Relaxed surfaces of Rh18Zn11B8 (P4/mbm)

Miller indices refer to the conventional cell with roughly a = 17.7 Å, c = 2.9 Å. A slab's termination, or an adsorbate's site, needn't be the most stable one. Unless it was free, the lattice is the bulk crystal's, which may come from another functional.

A (100) slab (16 B, 36 Rh and 22 Zn atoms), relaxed in RPBE:
74
Lattice="2.8928 0 0 0 18.009 0 0 0 32.1029" pbc="T T F"
Rh 0 10.616 7.234
Zn 1.446 12.7 7.779
Rh 0 14.985 7.764
Zn 1.446 17.189 8.172
Zn 1.446 5.921 8.316
B 1.446 9.689 8.393
Rh 0 8.115 8.556
B 1.446 2.308 8.877
Rh 0 3.746 8.938
B 1.446 14.927 9.307
Rh 0 0.963 9.412
Rh 0 13.366 10.035
Rh 0 10.492 10.096
Rh 0 16.151 10.342
Rh 0 5.951 10.661
Zn 1.446 8.158 10.699
B 1.446 11.914 10.861
Zn 1.446 3.442 11.135
Zn 1.446 0.077 11.434
Zn 1.446 14.631 12.118
B 1.446 6.067 12.206
Rh 0 12.144 12.433
Zn 1.446 9.935 12.494
Rh 0 1.814 12.808
Rh 0 4.675 13.142
Rh 0 7.557 13.053
Rh 0 16.87 13.307
B 1.446 3.068 13.765
Rh 0 14.266 14.396
B 1.446 15.845 14.491
B 1.446 8.324 14.561
Zn 1.446 12.08 14.598
Rh 0 9.88 14.73
Zn 1.446 0.612 14.918
Rh 0 2.947 15.349
Zn 1.446 5.258 15.366
Rh 0 7.443 15.972
Rh 0 16.447 16.131
Zn 1.446 14.262 16.737
Rh 0 11.951 16.754
Zn 1.446 9.617 17.185
Rh 0 0.876 17.373
Zn 1.446 3.076 17.505
B 1.446 17.329 17.542
B 1.446 6.84 17.612
Rh 0 5.261 17.707
B 1.446 12.072 18.338
Rh 0 7.865 18.796
Rh 0 13.679 18.961
Rh 0 16.561 19.05
Rh 0 10.819 19.295
Zn 1.446 0.931 19.609
Rh 0 3.14 19.67
B 1.446 15.072 19.897
Zn 1.446 5.627 19.985
Zn 1.446 9.081 20.669
Zn 1.446 12.447 20.968
B 1.446 2.91 21.242
Rh 0 14.956 21.442
Zn 1.446 17.162 21.404
Rh 0 7.146 21.76
Rh 0 1.488 22.007
Rh 0 4.362 22.068
Rh 0 9.968 22.691
B 1.446 5.922 22.796
B 1.446 11.313 23.226
Rh 0 12.751 23.164
Rh 0 17.119 23.547
B 1.446 0.684 23.71
Zn 1.446 14.925 23.787
Zn 1.446 8.184 23.931
Zn 1.446 3.695 24.324
Rh 0 5.981 24.339
Rh 0 1.611 24.868

A (100) slab with H added as an adsorbate (32 B, 1 H, 72 Rh and 44 Zn atoms), relaxed in RPBE with the first 120 atoms held:
149
Lattice="5.7856 0 0 0 18.009 0 0 0 32.1029" pbc="T T F"
Rh 0 10.616 5.984
Rh 2.893 10.616 5.984
Zn 1.446 12.7 6.529
Zn 4.339 12.7 6.529
Rh 0 14.985 6.514
Rh 2.893 14.985 6.514
Zn 1.446 17.189 6.922
Zn 4.339 17.189 6.922
Zn 1.446 5.921 7.066
Zn 4.339 5.921 7.066
B 1.446 9.689 7.143
B 4.339 9.689 7.143
Rh 0 8.115 7.306
Rh 2.893 8.115 7.306
B 1.446 2.308 7.627
B 4.339 2.308 7.627
Rh 0 3.746 7.688
Rh 2.893 3.746 7.688
B 1.446 14.927 8.057
B 4.339 14.927 8.057
Rh 0 0.963 8.162
Rh 2.893 0.963 8.162
Rh 0 10.492 8.846
Rh 2.893 10.492 8.846
Rh 0 13.366 8.785
Rh 2.893 13.366 8.785
Rh 0 16.151 9.092
Rh 2.893 16.151 9.092
Rh 0 5.951 9.411
Rh 2.893 5.951 9.411
Zn 1.446 8.158 9.449
Zn 4.339 8.158 9.449
B 1.446 11.914 9.611
B 4.339 11.914 9.611
Zn 1.446 3.442 9.885
Zn 4.339 3.442 9.885
Zn 1.446 0.077 10.184
Zn 4.339 0.077 10.184
Zn 1.446 14.631 10.868
Zn 4.339 14.631 10.868
B 1.446 6.067 10.956
B 4.339 6.067 10.956
Zn 1.446 9.935 11.244
Zn 4.339 9.935 11.244
Rh 0 12.144 11.183
Rh 2.893 12.144 11.183
Rh 0 1.814 11.558
Rh 2.893 1.814 11.558
Rh 0 7.557 11.803
Rh 2.893 7.557 11.803
Rh 0 4.675 11.892
Rh 2.893 4.675 11.892
Rh 0 16.87 12.057
Rh 2.893 16.87 12.057
B 1.446 3.068 12.515
B 4.339 3.068 12.515
Rh 0 14.266 13.146
Rh 2.893 14.266 13.146
B 1.446 15.845 13.241
B 4.339 15.845 13.241
B 1.446 8.324 13.311
B 4.339 8.324 13.311
Zn 1.446 12.08 13.348
Zn 4.339 12.08 13.348
Rh 0 9.88 13.48
Rh 2.893 9.88 13.48
Zn 1.446 0.612 13.668
Zn 4.339 0.612 13.668
Rh 0 2.947 14.099
Rh 2.893 2.947 14.099
Zn 1.446 5.258 14.116
Zn 4.339 5.258 14.116
Rh 0 7.443 14.722
Rh 2.893 7.443 14.722
Rh 0 16.447 14.881
Rh 2.893 16.447 14.881
Rh 0 11.951 15.504
Rh 2.893 11.951 15.504
Zn 1.446 14.262 15.487
Zn 4.339 14.262 15.487
Zn 1.446 9.617 15.935
Zn 4.339 9.617 15.935
Rh 0 0.876 16.123
Rh 2.893 0.876 16.123
Zn 1.446 3.076 16.255
Zn 4.339 3.076 16.255
B 1.446 17.329 16.292
B 4.339 17.329 16.292
B 1.446 6.84 16.362
B 4.339 6.84 16.362
Rh 0 5.261 16.457
Rh 2.893 5.261 16.457
B 1.446 12.072 17.088
B 4.339 12.072 17.088
Rh 0 7.865 17.546
Rh 2.893 7.865 17.546
Rh 0 13.679 17.711
Rh 2.893 13.679 17.711
Rh 0 16.561 17.8
Rh 2.893 16.561 17.8
Rh 0 10.819 18.045
Rh 2.893 10.819 18.045
Zn 1.446 0.931 18.359
Zn 4.339 0.931 18.359
Rh 0 3.14 18.42
Rh 2.893 3.14 18.42
B 1.446 15.072 18.647
B 4.339 15.072 18.647
Zn 1.446 5.627 18.735
Zn 4.339 5.627 18.735
Zn 1.446 9.081 19.419
Zn 4.339 9.081 19.419
Zn 1.446 12.447 19.718
Zn 4.339 12.447 19.718
B 1.446 2.91 19.992
B 4.339 2.91 19.992
Rh 0 14.956 20.192
Rh 2.893 14.956 20.192
Zn 1.446 17.162 20.154
Zn 4.339 17.162 20.154
Rh 2.901 7.143 20.509
Rh 5.778 7.143 20.509
Rh 0 1.491 20.756
Rh 2.893 1.491 20.756
Rh 2.899 4.367 20.823
Rh 5.778 4.367 20.823
Rh 0 9.961 21.444
Rh 2.893 9.961 21.444
B 1.447 5.918 21.52
B 4.339 5.925 21.562
Rh 0 12.743 21.917
Rh 2.893 12.743 21.917
B 1.446 11.308 21.976
B 4.339 11.308 21.973
Rh 0 17.119 22.297
Rh 2.893 17.119 22.297
B 1.446 0.674 22.477
B 4.339 0.681 22.462
Zn 1.446 14.922 22.525
Zn 4.339 14.922 22.527
Zn 1.447 8.205 22.691
Zn 4.339 8.159 22.67
Zn 1.446 3.701 23.071
Zn 4.339 3.719 23.068
Rh 0.072 5.992 23.117
Rh 2.821 5.992 23.117
Rh 2.898 1.62 23.608
Rh 5.78 1.62 23.608
H 1.446 6.496 24.252

A (100) slab with H added as an adsorbate (32 B, 1 H, 72 Rh and 44 Zn atoms), relaxed in RPBE with the first 120 atoms held:
149
Lattice="5.7856 0 0 0 18.009 0 0 0 32.1029" pbc="T T F"
Rh 0 10.616 5.984
Rh 2.893 10.616 5.984
Zn 1.446 12.7 6.529
Zn 4.339 12.7 6.529
Rh 0 14.985 6.514
Rh 2.893 14.985 6.514
Zn 1.446 17.189 6.922
Zn 4.339 17.189 6.922
Zn 1.446 5.921 7.066
Zn 4.339 5.921 7.066
B 1.446 9.689 7.143
B 4.339 9.689 7.143
Rh 0 8.115 7.306
Rh 2.893 8.115 7.306
B 1.446 2.308 7.627
B 4.339 2.308 7.627
Rh 0 3.746 7.688
Rh 2.893 3.746 7.688
B 1.446 14.927 8.057
B 4.339 14.927 8.057
Rh 0 0.963 8.162
Rh 2.893 0.963 8.162
Rh 0 10.492 8.846
Rh 2.893 10.492 8.846
Rh 0 13.366 8.785
Rh 2.893 13.366 8.785
Rh 0 16.151 9.092
Rh 2.893 16.151 9.092
Rh 0 5.951 9.411
Rh 2.893 5.951 9.411
Zn 1.446 8.158 9.449
Zn 4.339 8.158 9.449
B 1.446 11.914 9.611
B 4.339 11.914 9.611
Zn 1.446 3.442 9.885
Zn 4.339 3.442 9.885
Zn 1.446 0.077 10.184
Zn 4.339 0.077 10.184
Zn 1.446 14.631 10.868
Zn 4.339 14.631 10.868
B 1.446 6.067 10.956
B 4.339 6.067 10.956
Zn 1.446 9.935 11.244
Zn 4.339 9.935 11.244
Rh 0 12.144 11.183
Rh 2.893 12.144 11.183
Rh 0 1.814 11.558
Rh 2.893 1.814 11.558
Rh 0 7.557 11.803
Rh 2.893 7.557 11.803
Rh 0 4.675 11.892
Rh 2.893 4.675 11.892
Rh 0 16.87 12.057
Rh 2.893 16.87 12.057
B 1.446 3.068 12.515
B 4.339 3.068 12.515
Rh 0 14.266 13.146
Rh 2.893 14.266 13.146
B 1.446 15.845 13.241
B 4.339 15.845 13.241
B 1.446 8.324 13.311
B 4.339 8.324 13.311
Zn 1.446 12.08 13.348
Zn 4.339 12.08 13.348
Rh 0 9.88 13.48
Rh 2.893 9.88 13.48
Zn 1.446 0.612 13.668
Zn 4.339 0.612 13.668
Rh 0 2.947 14.099
Rh 2.893 2.947 14.099
Zn 1.446 5.258 14.116
Zn 4.339 5.258 14.116
Rh 0 7.443 14.722
Rh 2.893 7.443 14.722
Rh 0 16.447 14.881
Rh 2.893 16.447 14.881
Rh 0 11.951 15.504
Rh 2.893 11.951 15.504
Zn 1.446 14.262 15.487
Zn 4.339 14.262 15.487
Zn 1.446 9.617 15.935
Zn 4.339 9.617 15.935
Rh 0 0.876 16.123
Rh 2.893 0.876 16.123
Zn 1.446 3.076 16.255
Zn 4.339 3.076 16.255
B 1.446 17.329 16.292
B 4.339 17.329 16.292
B 1.446 6.84 16.362
B 4.339 6.84 16.362
Rh 0 5.261 16.457
Rh 2.893 5.261 16.457
B 1.446 12.072 17.088
B 4.339 12.072 17.088
Rh 0 7.865 17.546
Rh 2.893 7.865 17.546
Rh 0 13.679 17.711
Rh 2.893 13.679 17.711
Rh 0 16.561 17.8
Rh 2.893 16.561 17.8
Rh 0 10.819 18.045
Rh 2.893 10.819 18.045
Zn 1.446 0.931 18.359
Zn 4.339 0.931 18.359
Rh 0 3.14 18.42
Rh 2.893 3.14 18.42
B 1.446 15.072 18.647
B 4.339 15.072 18.647
Zn 1.446 5.627 18.735
Zn 4.339 5.627 18.735
Zn 1.446 9.081 19.419
Zn 4.339 9.081 19.419
Zn 1.446 12.447 19.718
Zn 4.339 12.447 19.718
B 1.446 2.91 19.992
B 4.339 2.91 19.992
Rh 0 14.956 20.192
Rh 2.893 14.956 20.192
Zn 1.446 17.162 20.154
Zn 4.339 17.162 20.154
Rh 0 7.129 20.477
Rh 2.893 7.149 20.525
Rh 2.893 1.484 20.748
Rh 0 1.495 20.757
Rh 2.888 4.354 20.847
Rh 5.781 4.369 20.82
Rh 0 9.971 21.424
B 1.469 5.926 21.545
B 4.318 5.925 21.549
Rh 2.893 9.952 21.461
Rh 0 12.744 21.918
Rh 2.893 12.742 21.916
B 1.448 11.307 21.974
B 4.339 11.307 21.974
Rh 0 17.121 22.293
Rh 2.893 17.119 22.299
B 1.449 0.681 22.466
B 4.337 0.681 22.465
Zn 1.446 14.922 22.525
Zn 4.34 14.922 22.525
Zn 1.419 8.177 22.679
Zn 4.369 8.175 22.678
Zn 1.426 3.734 23.116
Zn 4.361 3.735 23.116
Rh 0.008 6.008 23.09
Rh 2.895 5.991 23.116
Rh 0 1.619 23.602
Rh 2.894 1.635 23.591
H 0.037 6.443 24.656

A (100) slab with H added as an adsorbate (32 B, 1 H, 72 Rh and 44 Zn atoms), relaxed in RPBE with the first 120 atoms held:
149
Lattice="5.7856 0 0 0 18.009 0 0 0 32.1029" pbc="T T F"
Rh 0 10.616 5.984
Rh 2.893 10.616 5.984
Zn 1.446 12.7 6.529
Zn 4.339 12.7 6.529
Rh 0 14.985 6.514
Rh 2.893 14.985 6.514
Zn 1.446 17.189 6.922
Zn 4.339 17.189 6.922
Zn 1.446 5.921 7.066
Zn 4.339 5.921 7.066
B 1.446 9.689 7.143
B 4.339 9.689 7.143
Rh 0 8.115 7.306
Rh 2.893 8.115 7.306
B 1.446 2.308 7.627
B 4.339 2.308 7.627
Rh 0 3.746 7.688
Rh 2.893 3.746 7.688
B 1.446 14.927 8.057
B 4.339 14.927 8.057
Rh 0 0.963 8.162
Rh 2.893 0.963 8.162
Rh 0 10.492 8.846
Rh 2.893 10.492 8.846
Rh 0 13.366 8.785
Rh 2.893 13.366 8.785
Rh 0 16.151 9.092
Rh 2.893 16.151 9.092
Rh 0 5.951 9.411
Rh 2.893 5.951 9.411
Zn 1.446 8.158 9.449
Zn 4.339 8.158 9.449
B 1.446 11.914 9.611
B 4.339 11.914 9.611
Zn 1.446 3.442 9.885
Zn 4.339 3.442 9.885
Zn 1.446 0.077 10.184
Zn 4.339 0.077 10.184
Zn 1.446 14.631 10.868
Zn 4.339 14.631 10.868
B 1.446 6.067 10.956
B 4.339 6.067 10.956
Zn 1.446 9.935 11.244
Zn 4.339 9.935 11.244
Rh 0 12.144 11.183
Rh 2.893 12.144 11.183
Rh 0 1.814 11.558
Rh 2.893 1.814 11.558
Rh 0 7.557 11.803
Rh 2.893 7.557 11.803
Rh 0 4.675 11.892
Rh 2.893 4.675 11.892
Rh 0 16.87 12.057
Rh 2.893 16.87 12.057
B 1.446 3.068 12.515
B 4.339 3.068 12.515
Rh 0 14.266 13.146
Rh 2.893 14.266 13.146
B 1.446 15.845 13.241
B 4.339 15.845 13.241
B 1.446 8.324 13.311
B 4.339 8.324 13.311
Zn 1.446 12.08 13.348
Zn 4.339 12.08 13.348
Rh 0 9.88 13.48
Rh 2.893 9.88 13.48
Zn 1.446 0.612 13.668
Zn 4.339 0.612 13.668
Rh 0 2.947 14.099
Rh 2.893 2.947 14.099
Zn 1.446 5.258 14.116
Zn 4.339 5.258 14.116
Rh 0 7.443 14.722
Rh 2.893 7.443 14.722
Rh 0 16.447 14.881
Rh 2.893 16.447 14.881
Rh 0 11.951 15.504
Rh 2.893 11.951 15.504
Zn 1.446 14.262 15.487
Zn 4.339 14.262 15.487
Zn 1.446 9.617 15.935
Zn 4.339 9.617 15.935
Rh 0 0.876 16.123
Rh 2.893 0.876 16.123
Zn 1.446 3.076 16.255
Zn 4.339 3.076 16.255
B 1.446 17.329 16.292
B 4.339 17.329 16.292
B 1.446 6.84 16.362
B 4.339 6.84 16.362
Rh 0 5.261 16.457
Rh 2.893 5.261 16.457
B 1.446 12.072 17.088
B 4.339 12.072 17.088
Rh 0 7.865 17.546
Rh 2.893 7.865 17.546
Rh 0 13.679 17.711
Rh 2.893 13.679 17.711
Rh 0 16.561 17.8
Rh 2.893 16.561 17.8
Rh 0 10.819 18.045
Rh 2.893 10.819 18.045
Zn 1.446 0.931 18.359
Zn 4.339 0.931 18.359
Rh 0 3.14 18.42
Rh 2.893 3.14 18.42
B 1.446 15.072 18.647
B 4.339 15.072 18.647
Zn 1.446 5.627 18.735
Zn 4.339 5.627 18.735
Zn 1.446 9.081 19.419
Zn 4.339 9.081 19.419
Zn 1.446 12.447 19.718
Zn 4.339 12.447 19.718
B 1.446 2.91 19.992
B 4.339 2.91 19.992
Rh 0 14.956 20.192
Rh 2.893 14.956 20.192
Zn 1.446 17.162 20.154
Zn 4.339 17.162 20.154
Rh 0 7.145 20.511
Rh 2.893 7.145 20.511
Rh 0 1.475 20.751
Rh 2.893 1.475 20.751
Rh 2.894 4.352 20.83
Rh 5.784 4.352 20.83
Rh 0 9.963 21.438
Rh 2.893 9.963 21.438
B 1.446 5.928 21.54
B 4.339 5.929 21.539
Rh 0 12.74 21.911
Rh 2.893 12.74 21.911
B 1.446 11.307 21.975
B 4.339 11.304 21.976
Rh 0.009 17.134 22.348
Rh 2.884 17.134 22.348
B 1.446 0.824 22.387
B 4.339 0.702 22.497
Zn 1.446 14.875 22.502
Zn 4.339 14.925 22.529
Zn 1.446 8.184 22.68
Zn 4.339 8.185 22.68
Zn 1.446 3.715 23.094
Zn 4.339 3.706 23.094
Rh 2.894 5.984 23.09
Rh 5.785 5.984 23.09
H 1.446 16.609 23.325
Rh 0.004 1.636 23.625
Rh 2.889 1.636 23.625

A (100) slab with S added as an adsorbate (32 B, 72 Rh, 1 S and 44 Zn atoms), relaxed in RPBE with the first 120 atoms held:
149
Lattice="5.7856 0 0 0 18.009 0 0 0 32.1029" pbc="T T F"
Rh 0 10.616 5.984
Rh 2.893 10.616 5.984
Zn 1.446 12.7 6.529
Zn 4.339 12.7 6.529
Rh 0 14.985 6.514
Rh 2.893 14.985 6.514
Zn 1.446 17.189 6.922
Zn 4.339 17.189 6.922
Zn 1.446 5.921 7.066
Zn 4.339 5.921 7.066
B 1.446 9.689 7.143
B 4.339 9.689 7.143
Rh 0 8.115 7.306
Rh 2.893 8.115 7.306
B 1.446 2.308 7.627
B 4.339 2.308 7.627
Rh 0 3.746 7.688
Rh 2.893 3.746 7.688
B 1.446 14.927 8.057
B 4.339 14.927 8.057
Rh 0 0.963 8.162
Rh 2.893 0.963 8.162
Rh 0 10.492 8.846
Rh 2.893 10.492 8.846
Rh 0 13.366 8.785
Rh 2.893 13.366 8.785
Rh 0 16.151 9.092
Rh 2.893 16.151 9.092
Rh 0 5.951 9.411
Rh 2.893 5.951 9.411
Zn 1.446 8.158 9.449
Zn 4.339 8.158 9.449
B 1.446 11.914 9.611
B 4.339 11.914 9.611
Zn 1.446 3.442 9.885
Zn 4.339 3.442 9.885
Zn 1.446 0.077 10.184
Zn 4.339 0.077 10.184
Zn 1.446 14.631 10.868
Zn 4.339 14.631 10.868
B 1.446 6.067 10.956
B 4.339 6.067 10.956
Zn 1.446 9.935 11.244
Zn 4.339 9.935 11.244
Rh 0 12.144 11.183
Rh 2.893 12.144 11.183
Rh 0 1.814 11.558
Rh 2.893 1.814 11.558
Rh 0 7.557 11.803
Rh 2.893 7.557 11.803
Rh 0 4.675 11.892
Rh 2.893 4.675 11.892
Rh 0 16.87 12.057
Rh 2.893 16.87 12.057
B 1.446 3.068 12.515
B 4.339 3.068 12.515
Rh 0 14.266 13.146
Rh 2.893 14.266 13.146
B 1.446 15.845 13.241
B 4.339 15.845 13.241
B 1.446 8.324 13.311
B 4.339 8.324 13.311
Zn 1.446 12.08 13.348
Zn 4.339 12.08 13.348
Rh 0 9.88 13.48
Rh 2.893 9.88 13.48
Zn 1.446 0.612 13.668
Zn 4.339 0.612 13.668
Rh 0 2.947 14.099
Rh 2.893 2.947 14.099
Zn 1.446 5.258 14.116
Zn 4.339 5.258 14.116
Rh 0 7.443 14.722
Rh 2.893 7.443 14.722
Rh 0 16.447 14.881
Rh 2.893 16.447 14.881
Rh 0 11.951 15.504
Rh 2.893 11.951 15.504
Zn 1.446 14.262 15.487
Zn 4.339 14.262 15.487
Zn 1.446 9.617 15.935
Zn 4.339 9.617 15.935
Rh 0 0.876 16.123
Rh 2.893 0.876 16.123
Zn 1.446 3.076 16.255
Zn 4.339 3.076 16.255
B 1.446 17.329 16.292
B 4.339 17.329 16.292
B 1.446 6.84 16.362
B 4.339 6.84 16.362
Rh 0 5.261 16.457
Rh 2.893 5.261 16.457
B 1.446 12.072 17.088
B 4.339 12.072 17.088
Rh 0 7.865 17.546
Rh 2.893 7.865 17.546
Rh 0 13.679 17.711
Rh 2.893 13.679 17.711
Rh 0 16.561 17.8
Rh 2.893 16.561 17.8
Rh 0 10.819 18.045
Rh 2.893 10.819 18.045
Zn 1.446 0.931 18.359
Zn 4.339 0.931 18.359
Rh 0 3.14 18.42
Rh 2.893 3.14 18.42
B 1.446 15.072 18.647
B 4.339 15.072 18.647
Zn 1.446 5.627 18.735
Zn 4.339 5.627 18.735
Zn 1.446 9.081 19.419
Zn 4.339 9.081 19.419
Zn 1.446 12.447 19.718
Zn 4.339 12.447 19.718
B 1.446 2.91 19.992
B 4.339 2.91 19.992
Rh 0 14.956 20.192
Rh 2.893 14.956 20.192
Zn 1.446 17.162 20.154
Zn 4.339 17.162 20.154
Rh 2.893 7.161 20.514
Rh 0 7.153 20.572
Rh 0 1.499 20.761
Rh 2.893 1.51 20.8
Rh 0 4.37 20.804
Rh 2.893 4.388 20.785
Rh 0 9.96 21.46
Rh 2.893 9.96 21.454
B 1.45 5.947 21.558
B 4.335 5.947 21.558
Rh 0 12.743 21.913
Rh 2.893 12.745 21.917
B 1.447 11.31 21.978
B 4.339 11.31 21.978
Rh 0 17.145 22.316
Rh 2.893 17.098 22.291
B 1.455 0.635 22.548
B 4.331 0.635 22.548
Zn 1.441 14.918 22.525
Zn 4.345 14.918 22.525
Zn 1.44 8.17 22.698
Zn 4.345 8.17 22.698
Zn 1.575 3.61 22.883
Zn 4.21 3.61 22.883
Rh 0 5.849 23.129
Rh 2.893 6.004 23.085
Rh 0 1.682 23.618
Rh 2.893 1.539 23.694
S 0 3.896 24.712

A (100) slab with S added as an adsorbate (32 B, 72 Rh, 1 S and 44 Zn atoms), relaxed in RPBE with the first 120 atoms held:
149
Lattice="5.7856 0 0 0 18.009 0 0 0 32.1029" pbc="T T F"
Rh 0 10.616 5.984
Rh 2.893 10.616 5.984
Zn 1.446 12.7 6.529
Zn 4.339 12.7 6.529
Rh 0 14.985 6.514
Rh 2.893 14.985 6.514
Zn 1.446 17.189 6.922
Zn 4.339 17.189 6.922
Zn 1.446 5.921 7.066
Zn 4.339 5.921 7.066
B 1.446 9.689 7.143
B 4.339 9.689 7.143
Rh 0 8.115 7.306
Rh 2.893 8.115 7.306
B 1.446 2.308 7.627
B 4.339 2.308 7.627
Rh 0 3.746 7.688
Rh 2.893 3.746 7.688
B 1.446 14.927 8.057
B 4.339 14.927 8.057
Rh 0 0.963 8.162
Rh 2.893 0.963 8.162
Rh 0 10.492 8.846
Rh 2.893 10.492 8.846
Rh 0 13.366 8.785
Rh 2.893 13.366 8.785
Rh 0 16.151 9.092
Rh 2.893 16.151 9.092
Rh 0 5.951 9.411
Rh 2.893 5.951 9.411
Zn 1.446 8.158 9.449
Zn 4.339 8.158 9.449
B 1.446 11.914 9.611
B 4.339 11.914 9.611
Zn 1.446 3.442 9.885
Zn 4.339 3.442 9.885
Zn 1.446 0.077 10.184
Zn 4.339 0.077 10.184
Zn 1.446 14.631 10.868
Zn 4.339 14.631 10.868
B 1.446 6.067 10.956
B 4.339 6.067 10.956
Zn 1.446 9.935 11.244
Zn 4.339 9.935 11.244
Rh 0 12.144 11.183
Rh 2.893 12.144 11.183
Rh 0 1.814 11.558
Rh 2.893 1.814 11.558
Rh 0 7.557 11.803
Rh 2.893 7.557 11.803
Rh 0 4.675 11.892
Rh 2.893 4.675 11.892
Rh 0 16.87 12.057
Rh 2.893 16.87 12.057
B 1.446 3.068 12.515
B 4.339 3.068 12.515
Rh 0 14.266 13.146
Rh 2.893 14.266 13.146
B 1.446 15.845 13.241
B 4.339 15.845 13.241
B 1.446 8.324 13.311
B 4.339 8.324 13.311
Zn 1.446 12.08 13.348
Zn 4.339 12.08 13.348
Rh 0 9.88 13.48
Rh 2.893 9.88 13.48
Zn 1.446 0.612 13.668
Zn 4.339 0.612 13.668
Rh 0 2.947 14.099
Rh 2.893 2.947 14.099
Zn 1.446 5.258 14.116
Zn 4.339 5.258 14.116
Rh 0 7.443 14.722
Rh 2.893 7.443 14.722
Rh 0 16.447 14.881
Rh 2.893 16.447 14.881
Rh 0 11.951 15.504
Rh 2.893 11.951 15.504
Zn 1.446 14.262 15.487
Zn 4.339 14.262 15.487
Zn 1.446 9.617 15.935
Zn 4.339 9.617 15.935
Rh 0 0.876 16.123
Rh 2.893 0.876 16.123
Zn 1.446 3.076 16.255
Zn 4.339 3.076 16.255
B 1.446 17.329 16.292
B 4.339 17.329 16.292
B 1.446 6.84 16.362
B 4.339 6.84 16.362
Rh 0 5.261 16.457
Rh 2.893 5.261 16.457
B 1.446 12.072 17.088
B 4.339 12.072 17.088
Rh 0 7.865 17.546
Rh 2.893 7.865 17.546
Rh 0 13.679 17.711
Rh 2.893 13.679 17.711
Rh 0 16.561 17.8
Rh 2.893 16.561 17.8
Rh 0 10.819 18.045
Rh 2.893 10.819 18.045
Zn 1.446 0.931 18.359
Zn 4.339 0.931 18.359
Rh 0 3.14 18.42
Rh 2.893 3.14 18.42
B 1.446 15.072 18.647
B 4.339 15.072 18.647
Zn 1.446 5.627 18.735
Zn 4.339 5.627 18.735
Zn 1.446 9.081 19.419
Zn 4.339 9.081 19.419
Zn 1.446 12.447 19.718
Zn 4.339 12.447 19.718
B 1.446 2.91 19.992
B 4.339 2.91 19.992
Rh 0 14.956 20.192
Rh 2.893 14.956 20.192
Zn 1.446 17.162 20.154
Zn 4.339 17.162 20.154
Rh 0 7.14 20.496
Rh 2.893 7.14 20.496
Rh 0.006 1.483 20.751
Rh 2.887 1.483 20.751
Rh 2.901 4.343 20.863
Rh 5.778 4.343 20.863
Rh 2.894 9.998 21.411
Rh 5.784 9.998 21.411
B 1.446 5.927 21.526
B 4.339 5.937 21.551
Rh 0.001 12.762 21.925
Rh 2.892 12.762 21.925
B 1.446 11.331 21.976
B 4.339 11.332 21.975
B 4.339 0.693 22.35
Rh 0.002 17.122 22.292
Rh 2.891 17.122 22.292
Zn 1.446 14.932 22.524
Zn 4.339 14.93 22.539
B 1.446 0.607 22.569
Zn 1.446 8.247 22.66
Zn 4.339 8.226 22.654
Zn 1.446 3.608 23.007
Zn 4.339 3.836 23.141
Rh 0.018 6.056 23.085
Rh 2.874 6.056 23.085
Rh 2.985 1.592 23.638
Rh 5.693 1.592 23.638
S 4.339 2.636 25.223
